Relaxed surfaces of SnTe2 (P-3m1)

Miller indices refer to the conventional cell with roughly a = 4.4 Å, c = 5.6 Å. A slab's termination, or an adsorbate's site, needn't be the most stable one. Unless it was free, the lattice is the bulk crystal's, which may come from another functional.

A (0001) slab (3 Sn and 6 Te atoms), relaxed in r2SCAN+rVV10:
9
Lattice="4.235 0 0 -2.1175 3.6676 0 0 0 29.7001" pbc="T T F"
Te 2.117 1.223 7.285
Sn 0 0 8.968
Te 0 2.445 10.747
Te 2.117 1.223 13.099
Sn 0 0 14.85
Te 0 2.445 16.601
Te 2.117 1.223 18.953
Sn 0 0 20.732
Te 0 2.445 22.415

A (01-13) slab (10 Sn and 20 Te atoms), relaxed in r2SCAN+rVV10 with the first 14 atoms held:
30
Lattice="4.235 0 0 -2.1175 12.5154 0 0 0 31.9148" pbc="T T F"
Te 0 11.58 12.383
Te 2.117 4.542 12.54
Sn 2.117 9.673 13.336
Te 0 2.289 14.131
Te 0 7.766 14.288
Sn 2.117 0.382 15.083
Te 2.117 5.513 15.879
Te 2.117 10.991 16.036
Sn 0 3.606 16.831
Te 0 8.738 17.627
Te 2.117 1.7 17.784
Sn 2.117 6.831 18.579
Te 2.117 11.962 19.375
Te 0 4.924 19.531
Te 2.117 1.306 7.354
Sn 2.117 12.18 8.535
Te 0 4.791 8.809
Te 0 9.963 8.971
Sn 2.117 3.082 9.862
Te 2.117 8.32 10.391
Te 0 1.158 10.989
Sn 0 6.323 11.53
Sn 0 10.181 20.385
Te 2.117 2.831 20.926
Te 2.117 8.184 21.524
Sn 0 0.907 22.052
Te 0 6.541 22.944
Te 0 11.713 23.106
Sn 2.117 4.324 23.379
Te 0 2.683 24.56
